Relaxed structures: Ni(001) on N-ended TaN(0001) (tungsten carbide structure)

The metal film is strained to fit the substrate, and the learned potential PET-MAD placed it. DFT then relaxed the substrate's upper half and the film's two nearest planes, with the rest of the film rigid.

The substrate's slab alone (15 N and 15 Ta atoms), relaxed in r2SCAN+rVV10:
30
Lattice="0 -5.0746 0 7.3246 -2.5373 0 0 0 24.7542" pbc="T T F"
Ta 2.934 -5.078 5.5
Ta 5.864 -5.078 5.5
Ta 1.469 -2.54 5.5
Ta 4.399 -2.54 5.5
Ta 0.004 -0.003 5.5
N 4.394 -5.92 6.962
N 0 -3.382 6.962
N 2.929 -3.382 6.962
N 5.859 -3.382 6.962
N 1.464 -0.845 6.962
Ta 2.93 -5.075 8.377
Ta 5.86 -5.075 8.377
Ta 1.465 -2.537 8.377
Ta 4.395 -2.537 8.377
Ta 0 0 8.377
N 4.395 -5.92 9.773
N 0 -3.383 9.773
N 2.93 -3.383 9.773
N 5.86 -3.383 9.773
N 1.465 -0.846 9.773
Ta -0.001 -5.068 11.345
Ta 2.929 -5.068 11.345
Ta 5.859 -5.068 11.345
Ta 1.464 -2.531 11.345
Ta 4.394 -2.531 11.345
N 4.393 -5.909 12.383
N 7.323 -5.909 12.383
N 2.928 -3.372 12.383
N 5.858 -3.372 12.383
N 1.463 -0.834 12.383

The strained film alone (24 Ni atoms), relaxed in r2SCAN+rVV10:
24
Lattice="0 -5.0746 0 7.3246 -2.5373 0 0 0 24.7542" pbc="T T F"
Ni 3.909 -5.704 14.792
Ni 6.351 -5.704 14.792
Ni 1.468 -3.166 14.792
Ni 3.909 -3.166 14.792
Ni 6.351 -3.166 14.792
Ni 1.468 -0.629 14.792
Ni 0.247 -4.435 16.428
Ni 2.689 -4.435 16.428
Ni 5.13 -4.435 16.428
Ni 0.247 -1.898 16.428
Ni 2.689 -1.898 16.428
Ni 5.13 -1.898 16.428
Ni 3.908 -5.705 18.162
Ni 6.35 -5.705 18.162
Ni 1.467 -3.168 18.162
Ni 3.908 -3.168 18.162
Ni 6.35 -3.168 18.162
Ni 1.467 -0.63 18.162
Ni 0.246 -4.436 19.895
Ni 2.688 -4.436 19.895
Ni 5.129 -4.436 19.895
Ni 0.246 -1.899 19.895
Ni 2.688 -1.899 19.895
Ni 5.129 -1.899 19.895
